Relaxed point defects in Cu2Te2Mg (R-3m)

Each is one defect in a periodic cell, named by the atoms that it adds and removes. Nearby atoms may have rearranged, and its site needn't be the most stable one. Unless it was free, the lattice is the bulk crystal's, which may come from another functional.

Cu in place of one Mg atom (Cu21Mg9Te20, charge -1), loosely relaxed in r2SCAN:
50
Lattice="6.3921 -1.2302 -7.0059 -2.1307 11.0715 0 8.5228 -2.4603 7.0059" pbc="T T T"
Te 4.266 7.384 -5.38
Te 6.393 3.698 -5.319
Cu 6.394 -1.201 -4.48
Cu 4.244 2.43 -4.279
Cu 8.527 2.425 -4.262
Cu 6.353 6.178 -4.248
Cu 4.203 -0.018 -2.815
Cu 8.573 0.003 -2.829
Cu 2.077 3.668 -2.761
Cu 4.263 7.306 -2.799
Cu 6.396 3.661 -2.732
Cu 8.558 7.307 -2.714
Te 6.408 -1.237 -1.79
Te 10.664 -1.238 -1.701
Te 8.534 2.447 -1.673
Te 4.257 2.464 -1.69
Te 2.14 6.149 -1.667
Te 6.392 6.151 -1.653
Te 10.652 6.144 -1.604
Te 0.017 9.827 -1.618
Mg 4.294 -0.009 -0.047
Mg 8.519 -0.048 -0.023
Mg 12.794 -0.006 -0.017
Mg 2.124 3.689 -0.01
Mg 6.395 3.694 -0.004
Mg 10.658 3.694 -0.005
Mg 0.003 7.371 0.007
Mg 4.271 7.439 0.008
Mg 8.505 7.402 0.041
Cu -2.061 11 -0.009
Te 12.777 -2.452 1.619
Te 2.14 1.24 1.593
Te 6.398 1.235 1.64
Te 10.656 1.241 1.654
Te 4.254 4.937 1.662
Te 8.532 4.934 1.682
Te 2.129 8.628 1.69
Te 6.381 8.628 1.775
Cu 4.232 0.083 2.707
Cu 6.394 3.729 2.722
Cu 10.705 3.723 2.747
Cu 8.535 0.089 2.782
Cu 4.223 7.388 2.818
Cu 8.577 7.436 2.816
Cu 6.451 1.204 4.235
Cu 4.264 4.96 4.249
Cu 8.538 4.947 4.271
Cu 6.398 8.577 4.46
Te 6.396 3.679 5.308
Te 8.527 -0.011 5.365

Mg in place of one Te atom (Cu20Mg11Te19, charge +2), relaxed in r2SCAN:
50
Lattice="6.3921 -1.2302 -7.0059 -2.1307 11.0715 0 8.5228 -2.4603 7.0059" pbc="T T T"
Te 6.394 3.708 -5.335
Te 4.279 7.431 -5.297
Cu 6.307 -1.197 -4.327
Cu 6.446 6.175 -4.338
Cu 4.289 2.476 -4.239
Cu 8.498 2.527 -4.239
Cu 4.255 7.216 -2.752
Cu 8.587 7.381 -2.843
Cu 4.254 0.03 -2.744
Cu 8.605 0.067 -2.668
Cu 2.095 3.626 -2.67
Cu 6.379 3.671 -2.749
Mg 6.419 -1.276 -1.794
Te 10.618 -1.254 -1.685
Te 4.27 2.439 -1.654
Te 8.507 2.475 -1.665
Te 2.128 6.149 -1.688
Te 6.432 6.178 -1.748
Te 10.673 6.164 -1.682
Te 0.038 9.837 -1.734
Mg 12.787 0.03 0.013
Mg 2.099 3.68 0.044
Mg 6.393 3.693 0.022
Mg 10.666 3.71 0.023
Mg 0.007 7.396 -0.032
Mg 8.508 7.367 -0.03
Mg 4.077 0.108 0.066
Mg 8.707 0.146 0.09
Mg 4.265 7.122 0.058
Te 6.405 1.204 1.632
Te 2.187 8.637 1.558
Te 6.341 8.643 1.556
Te 12.754 -2.437 1.7
Te 10.7 1.267 1.745
Te 4.275 4.854 1.722
Te 8.52 4.946 1.656
Te 2.077 1.246 1.778
Cu 10.649 3.745 2.731
Cu 8.441 7.452 2.691
Cu 4.313 0.021 2.753
Cu 8.543 0.007 2.78
Cu 6.463 3.66 2.763
Cu 4.276 7.404 2.763
Cu 6.373 1.184 4.239
Cu 8.495 4.886 4.232
Cu 6.399 8.593 4.151
Cu 4.292 4.951 4.307
Te 8.499 -0.029 5.345
Te 6.391 3.676 5.345
Mg 8.542 -2.461 6.945

Mg in place of one Te atom (Cu20Mg11Te19, charge -2), loosely relaxed in r2SCAN:
50
Lattice="6.3921 -1.2302 -7.0059 -2.1307 11.0715 0 8.5228 -2.4603 7.0059" pbc="T T T"
Te 6.331 3.709 -5.334
Te 4.264 7.525 -5.119
Cu 6.449 -0.859 -4.525
Cu 8.566 2.613 -4.285
Cu 4.216 2.534 -4.218
Cu 6.366 6.214 -4.24
Cu 7.818 0.535 -3.034
Cu 5.464 0.653 -2.877
Cu 6.449 3.165 -2.821
Cu 2.048 3.585 -2.806
Cu 8.5 7.181 -2.714
Cu 4.237 7.034 -2.509
Mg 4.49 9.491 -2.055
Te 10.304 -1.33 -1.743
Te 6.462 5.904 -1.682
Te 4.2 2.451 -1.602
Te 8.651 2.477 -1.598
Te 2.005 5.986 -1.64
Te 10.682 6.141 -1.578
Te 0.197 9.802 -1.597
Mg 4.874 -0.116 -0.15
Mg 0.155 0.002 -0.078
Mg 8.103 0.018 -0.109
Mg 12.631 -0.197 0.047
Mg 1.875 3.621 -0.048
Mg 6.395 3.638 0.005
Mg 8.411 7.411 0.016
Mg -0.101 7.467 0.038
Mg 4.234 7.568 0.015
Mg 10.852 3.779 0.073
Te 2.304 1.308 1.53
Te 10.663 1.273 1.629
Te 4.242 5.02 1.641
Te 12.642 -2.455 1.747
Te 8.556 4.931 1.669
Te 2.128 8.636 1.72
Te 6.37 8.651 1.738
Te 6.413 1.404 1.895
Cu 8.587 0.087 2.615
Cu 4.35 0.033 2.659
Cu 10.708 3.7 2.818
Cu 6.364 3.978 2.797
Cu 8.408 7.314 2.836
Cu 4.256 7.429 2.818
Cu 4.332 4.966 4.231
Cu 8.504 4.889 4.25
Cu 6.472 8.245 4.28
Cu 6.076 1.107 4.46
Te 8.377 -0.121 5.244
Te 6.386 3.661 5.376

Mg in place of one Te atom (Cu20Mg11Te19, charge -4), relaxed in r2SCAN:
50
Lattice="6.3921 -1.2302 -7.0059 -2.1307 11.0715 0 8.5228 -2.4603 7.0059" pbc="T T T"
Mg 4.226 9.808 -6.906
Te 6.438 3.704 -5.393
Te 4.29 7.308 -5.332
Cu 4.273 2.558 -4.386
Cu 8.604 2.505 -4.343
Cu 6.454 -1.286 -4.154
Cu 6.423 6.144 -4.122
Cu 8.445 -0.2 -2.885
Cu 2.137 3.761 -2.861
Cu 6.463 3.688 -2.804
Cu 4.243 -0.169 -2.701
Cu 4.202 7.595 -2.683
Cu 8.376 7.212 -2.586
Te 8.594 2.406 -1.753
Te 4.254 2.525 -1.814
Te 10.717 -1.265 -1.724
Mg 6.376 -1.106 -1.742
Te 2.101 6.158 -1.698
Te 6.295 6.083 -1.555
Te 10.564 6.109 -1.6
Te -0.075 9.783 -1.591
Mg 8.383 -0.218 -0.145
Mg 4.423 -0.088 -0.069
Mg 12.809 -0.113 -0.064
Mg 6.45 3.628 -0.068
Mg 2.217 3.722 -0.126
Mg 10.661 3.669 -0.053
Mg 0.062 7.398 0.043
Mg 4.308 7.863 -0.027
Mg 8.444 7.44 0.081
Te 2.206 1.285 1.505
Te 10.629 1.219 1.562
Te 4.296 5.013 1.606
Te 12.765 -2.464 1.679
Te 6.402 1.323 1.71
Te 8.538 4.925 1.686
Te 2.11 8.646 1.829
Te 6.456 8.635 1.882
Cu 8.521 0.138 2.709
Cu 4.233 0.162 2.691
Cu 10.682 3.68 2.725
Cu 6.36 3.77 2.762
Cu 4.276 7.398 2.784
Cu 8.579 7.371 2.862
Cu 4.239 4.913 4.178
Cu 6.443 1.231 4.278
Cu 8.487 4.898 4.273
Cu 6.311 8.436 4.456
Te 8.579 -0.051 5.316
Te 6.388 3.675 5.348

Mg in place of one Te atom (Cu20Mg11Te19, charge +1, atomic moments summing to 0.4 μB), loosely relaxed in r2SCAN:
50
Lattice="6.3921 -1.2302 -7.0059 -2.1307 11.0715 0 8.5228 -2.4603 7.0059" pbc="T T T"
Te 6.369 3.728 -5.351
Te 4.275 7.559 -5.132
Cu 6.392 -0.764 -4.319
Cu 6.418 6.192 -4.277
Cu 4.265 2.539 -4.236
Cu 8.467 2.537 -4.219
Cu 4.572 0.055 -2.754
Cu 6.393 3.576 -2.779
Cu 8.55 7.353 -2.794
Cu 8.232 0.099 -2.747
Cu 2.073 3.554 -2.724
Cu 4.259 6.723 -2.696
Mg 4.312 9.357 -2.002
Te 10.472 -1.235 -1.752
Te 4.262 2.442 -1.657
Te 2.041 6.059 -1.653
Te 6.488 6.059 -1.679
Te 10.709 6.198 -1.66
Te 0.146 9.857 -1.731
Te 8.528 2.471 -1.64
Mg 0.089 0.043 -0.033
Mg 4.319 0.024 -0.015
Mg 12.716 0.039 0.004
Mg 8.602 0.103 0.03
Mg 2.059 3.663 0.02
Mg 6.398 3.66 0.022
Mg 4.241 7.18 0.043
Mg 8.512 7.433 -0.026
Mg -0.067 7.484 0.022
Mg 10.713 3.803 0.053
Te 12.733 -2.362 1.646
Te 2.17 8.615 1.622
Te 6.346 8.64 1.602
Te 6.439 1.233 1.683
Te 2.202 1.293 1.663
Te 10.678 1.307 1.697
Te 4.256 4.883 1.723
Te 8.522 4.98 1.673
Cu 4.346 -0.001 2.689
Cu 8.608 0.001 2.74
Cu 8.455 7.477 2.701
Cu 6.434 3.752 2.772
Cu 10.636 3.782 2.756
Cu 4.281 7.384 2.772
Cu 6.476 8.572 4.198
Cu 6.276 1.176 4.293
Cu 8.513 4.894 4.257
Cu 4.267 4.964 4.316
Te 8.447 -0.038 5.311
Te 6.378 3.711 5.359

Mg in place of one Te atom (Cu20Mg11Te19, charge -1, atomic moments summing to 0.4 μB), relaxed in r2SCAN:
50
Lattice="6.3921 -1.2302 -7.0059 -2.1307 11.0715 0 8.5228 -2.4603 7.0059" pbc="T T T"
Te 6.331 3.726 -5.316
Te 4.254 7.55 -5.082
Cu 6.453 -0.85 -4.53
Cu 4.207 2.544 -4.22
Cu 8.55 2.572 -4.246
Cu 6.362 6.221 -4.21
Cu 7.848 0.443 -2.953
Cu 5.465 0.645 -2.89
Cu 6.425 3.14 -2.817
Cu 2.063 3.588 -2.797
Cu 8.505 7.237 -2.707
Cu 4.242 6.895 -2.548
Mg 4.395 9.421 -2.093
Te 10.371 -1.286 -1.758
Te 4.202 2.439 -1.595
Te 8.623 2.48 -1.589
Te 2.014 5.998 -1.602
Te 6.468 5.951 -1.638
Te 10.691 6.158 -1.596
Te 0.166 9.815 -1.606
Mg 4.692 -0.147 -0.16
Mg 0.124 0.041 -0.087
Mg 8.224 -0.03 -0.131
Mg 12.663 -0.131 0.015
Mg 1.892 3.639 -0.011
Mg 6.377 3.65 0.013
Mg 8.454 7.437 0.019
Mg 4.233 7.488 0.027
Mg 10.813 3.803 0.089
Mg -0.101 7.492 0.063
Te 2.288 1.312 1.551
Te 10.676 1.294 1.637
Te 12.671 -2.416 1.722
Te 8.54 4.948 1.69
Te 4.241 4.979 1.674
Te 2.125 8.612 1.719
Te 6.375 8.635 1.703
Te 6.416 1.333 1.781
Cu 4.343 0.015 2.638
Cu 8.601 0.072 2.59
Cu 10.657 3.713 2.832
Cu 6.373 3.903 2.801
Cu 4.265 7.403 2.809
Cu 8.429 7.354 2.82
Cu 8.523 4.896 4.272
Cu 4.329 4.95 4.261
Cu 6.474 8.374 4.261
Cu 6.141 1.145 4.371
Te 8.407 -0.074 5.225
Te 6.39 3.676 5.386

Mg in place of one Te atom (Cu20Mg11Te19, charge -3, atomic moments summing to 0.4 μB), loosely relaxed in r2SCAN:
50
Lattice="6.3921 -1.2302 -7.0059 -2.1307 11.0715 0 8.5228 -2.4603 7.0059" pbc="T T T"
Mg 6.352 -1.18 -6.832
Te 6.455 3.742 -5.354
Te 4.224 7.363 -5.417
Cu 8.62 2.42 -4.289
Cu 4.256 2.684 -4.305
Cu 6.355 6.406 -4.063
Cu 8.452 0.037 -3.057
Cu 6.431 3.617 -2.772
Cu 2.105 3.809 -2.831
Cu 4.212 7.294 -2.818
Mg 6.093 -1.083 -2.675
Cu 3.928 0.187 -2.696
Cu 8.302 7.42 -2.635
Cu 6.104 8.782 -2.407
Te 4.215 2.587 -1.753
Te 8.535 2.364 -1.687
Te 2.099 6.218 -1.654
Te 10.535 6.162 -1.705
Te 10.675 -1.162 -1.627
Te -0.11 9.85 -1.605
Te 6.354 5.993 -1.518
Mg 7.907 -0.328 -0.463
Mg 4.305 8.088 -0.334
Mg 4.608 -0.221 -0.192
Mg 2.173 3.767 -0.062
Mg 12.866 -0.009 0.018
Mg 6.415 3.538 0.014
Mg 10.624 3.697 -0.03
Mg -0.003 7.418 0.057
Mg 8.501 7.451 0.071
Te 2.237 1.281 1.383
Te 10.627 1.258 1.597
Te 12.778 -2.417 1.72
Te 6.359 1.206 1.706
Te 4.29 4.939 1.66
Te 8.528 4.927 1.695
Te 2.121 8.602 1.728
Te 6.408 8.636 1.752
Cu 8.533 0.053 2.592
Cu 4.288 7.365 2.613
Cu 4.045 -0.059 2.782
Cu 6.358 3.693 2.763
Cu 10.669 3.66 2.754
Cu 8.511 7.399 2.838
Cu 4.189 4.883 4.235
Cu 6.446 1.266 4.296
Cu 8.482 4.966 4.291
Cu 6.29 8.554 4.386
Te 8.542 0.006 5.274
Te 6.371 3.697 5.34

Mg in place of one Cu atom (Cu19Mg11Te20, charge +1), relaxed in r2SCAN:
50
Lattice="6.3921 -1.2302 -7.0059 -2.1307 11.0715 0 8.5228 -2.4603 7.0059" pbc="T T T"
Te 4.271 7.346 -5.366
Te 6.393 3.708 -5.339
Cu 6.438 6.168 -4.26
Mg 6.382 -1.218 -4.2
Cu 4.279 2.529 -4.237
Cu 8.516 2.54 -4.247
Cu 6.392 3.66 -2.752
Cu 8.507 7.359 -2.751
Cu 4.194 0.035 -2.725
Cu 8.637 0.024 -2.724
Cu 2.13 3.655 -2.737
Cu 4.278 7.27 -2.741
Te 10.678 -1.248 -1.654
Te 4.26 2.461 -1.657
Te 8.523 2.459 -1.67
Te 2.128 6.146 -1.693
Te 6.394 6.122 -1.677
Te 10.646 6.144 -1.691
Te -0.001 9.829 -1.683
Te 6.406 -1.232 -1.556
Mg 4.256 0.009 0.027
Mg 8.585 0.037 0.027
Mg 12.793 0.05 -0.007
Mg 2.125 3.727 -0.008
Mg 6.39 3.67 0.01
Mg 10.626 3.687 -0.02
Mg 4.254 7.317 0.014
Mg 8.495 7.35 -0.018
Mg 0.043 7.375 -0.019
Te 6.392 8.618 1.629
Te 12.738 -2.416 1.656
Te 6.404 1.237 1.683
Te 2.166 1.266 1.662
Te 10.669 1.25 1.686
Te 4.264 4.912 1.673
Te 8.516 4.928 1.661
Te 2.139 8.619 1.671
Cu 8.539 0.007 2.747
Cu 10.63 3.723 2.727
Cu 4.277 7.398 2.736
Cu 8.474 7.388 2.738
Cu 4.31 0.006 2.771
Cu 6.397 3.699 2.762
Cu 8.506 4.897 4.238
Cu 6.39 8.588 4.175
Cu 6.384 1.226 4.264
Cu 4.267 4.902 4.253
Te 8.524 0.002 5.323
Te 6.393 3.7 5.342
Mg 6.383 8.613 6.845

One interstitial Cu atom (Cu39Mg19Te38, charge +1), relaxed in r2SCAN:
96
Lattice="4.2614 -9.8413 7.0059 10.6536 6.1508 -7.0059 0 2.4603 14.0118" pbc="T T T"
Cu 10.657 6.18 -4.246
Cu 6.395 3.669 -2.75
Cu 10.663 3.665 -2.756
Te 4.258 2.447 -1.674
Te 8.533 2.442 -1.671
Te 10.656 6.13 -1.665
Mg 0.056 0.03 0.028
Mg 4.26 0.007 0
Mg 8.525 -0.002 -0.002
Mg 12.784 -0.013 -0.002
Mg 6.393 3.665 -0.036
Mg 10.71 3.655 -0.029
Te 8.52 4.931 1.641
Te 12.787 -2.451 1.671
Te 4.248 -2.438 1.681
Te 8.513 -2.447 1.667
Te 10.652 1.236 1.665
Te 2.138 1.25 1.688
Te 6.393 1.252 1.687
Cu 2.127 -3.668 2.737
Cu 10.648 -3.676 2.748
Cu 4.265 0.021 2.748
Cu 8.523 0.023 2.744
Cu 12.783 0.016 2.739
Cu 6.379 3.709 2.745
Cu 10.646 3.711 2.721
Cu 6.388 -3.667 2.756
Cu 6.383 -6.184 4.244
Cu 8.526 -2.488 4.25
Cu 10.657 1.219 4.248
Cu 8.509 4.913 4.245
Cu 4.271 -2.488 4.266
Cu 12.781 -2.484 4.255
Cu 2.131 1.204 4.276
Cu 6.388 1.2 4.277
Te 4.25 -7.406 5.314
Te 2.146 -3.717 5.322
Te 6.398 -3.718 5.339
Te 10.656 -3.706 5.33
Te 4.264 -0.025 5.339
Te 8.531 -0.013 5.332
Te 12.783 -0.006 5.328
Te 10.642 3.693 5.31
Te 6.394 3.663 5.359
Mg 6.337 -6.186 6.976
Mg 4.262 -2.476 7.005
Mg 8.508 -2.453 6.976
Mg 12.792 -2.448 6.979
Mg 2.131 1.22 7.011
Mg 6.39 1.171 7.03
Mg 10.652 1.286 6.98
Mg 8.534 4.912 7.035
Te 8.513 -4.912 8.642
Te 4.255 -4.916 8.674
Te 2.13 -1.221 8.68
Te 6.396 -1.234 8.703
Te 10.646 -1.207 8.653
Te 4.259 2.461 8.682
Te 8.511 2.47 8.676
Te 12.775 2.479 8.671
Te 10.65 6.174 8.673
Cu 6.393 -6.12 9.739
Cu 4.251 -2.453 9.749
Cu 10.649 1.255 9.733
Cu 8.525 -2.451 9.763
Cu 12.765 -2.445 9.775
Cu 2.128 1.25 9.752
Cu 6.387 1.244 9.765
Cu 8.525 4.944 9.759
Cu 10.642 -3.697 10.494
Cu 8.531 -4.948 11.249
Cu 4.264 -4.945 11.263
Cu 6.392 -1.256 11.292
Cu 10.667 -1.267 11.266
Cu 2.133 -1.247 11.269
Cu 4.268 2.442 11.271
Cu 8.525 2.432 11.263
Cu 12.773 2.435 11.261
Te 6.402 -6.165 12.333
Te 4.256 -2.476 12.339
Te 2.141 1.22 12.34
Te 6.396 1.22 12.348
Te 10.651 1.2 12.323
Te 8.522 -2.477 12.369
Te 12.795 -2.472 12.378
Mg 4.254 -4.919 14.007
Mg 8.509 -4.938 14.038
Mg 2.128 -1.219 14.012
Mg 6.336 -1.201 14.04
Mg 10.651 -1.214 14.045
Te 4.244 -7.379 15.693
Te 6.382 -3.674 15.677
Te 10.647 -3.68 15.688
Cu 4.252 -4.905 16.74
Cu 8.519 -4.902 16.76
Cu 4.265 -7.418 18.286
